Relaxed crystal structures

RhTe (R-3m), relaxed in r2SCAN:
{"group": "R-3m", "cell": {"a": 3.96, "c": 19.762}, "sites": [["Rh", "6c", 0, 0, 0.363], ["Te", "6c", 0, 0, 0.094]]}

Rh5Te (P4/nmm), relaxed in r2SCAN:
{"group": "P4/nmm", "origin": 1, "cell": {"a": 3.844, "c": 14.12}, "sites": [["Rh", "2a", 0, 0, 0], ["Rh", "2c", 0, 0.5, 0.1321], ["Rh", "2c", 0, 0.5, 0.867], ["Rh", "4f", 0, 0, 0.2664], ["Te", "2c", 0, 0.5, 0.3895]]}

Rh2Te (Cmcm), relaxed in r2SCAN:
{"group": "Cmcm", "cell": {"a": 3.821, "b": 16.716, "c": 4.01}, "sites": [["Rh", "4c", 0, 0.9401, 0.25], ["Rh", "4c", 0, 0.5524, 0.25], ["Te", "4c", 0, 0.1565, 0.25]]}

Rh9Te2 (P-3), no spin, relaxed in r2SCAN:
{"group": "P-3", "cell": {"a": 4.659, "c": 11.041}, "sites": [["Rh", "1a", 0, 0, 0], ["Rh", "2d", "1/3", "2/3", -0.0031], ["Rh", "6g", 0.3303, 0.0021, 0.1967], ["Te", "2d", "1/3", "2/3", 0.3809]]}

Rh3Te8 (P2/m), relaxed in PBEsol:
{"group": "P2/m", "cell": {"a": 5.314, "b": 3.998, "c": 12.871, "beta": 91.95}, "sites": [["Rh", "1a", 0, 0, 0], ["Rh", "2n", 0.5236, 0.5, 0.2465], ["Te", "2m", 0.2242, 0, 0.1875], ["Te", "2m", 0.8003, 0, 0.3267], ["Te", "2n", 0.7252, 0.5, 0.0663], ["Te", "2n", 0.2971, 0.5, 0.4264]]}

Rh3Te (I4/mmm), relaxed in PBEsol:
{"group": "I4/mmm", "cell": {"a": 3.846, "c": 19.755}, "sites": [["Rh", "2a", 0, 0, 0], ["Rh", "2b", 0, 0, 0.5], ["Rh", "8g", 0, 0.5, 0.094], ["Te", "4e", 0, 0, 0.1817]]}

Rh3Te (I4/mmm), no spin, relaxed in r2SCAN:
{"group": "I4/mmm", "cell": {"a": 3.879, "c": 20.471}, "sites": [["Rh", "2a", 0, 0, 0], ["Rh", "2b", 0, 0, 0.5], ["Rh", "8g", 0, 0.5, 0.091], ["Te", "4e", 0, 0, 0.175]]}

Rh3Te (I4/mmm), relaxed in r2SCAN:
{"group": "I4/mmm", "cell": {"a": 3.877, "c": 20.497}, "sites": [["Rh", "2a", 0, 0, 0], ["Rh", "2b", 0, 0, 0.5], ["Rh", "8g", 0, 0.5, 0.0915], ["Te", "4e", 0, 0, 0.1752]]}
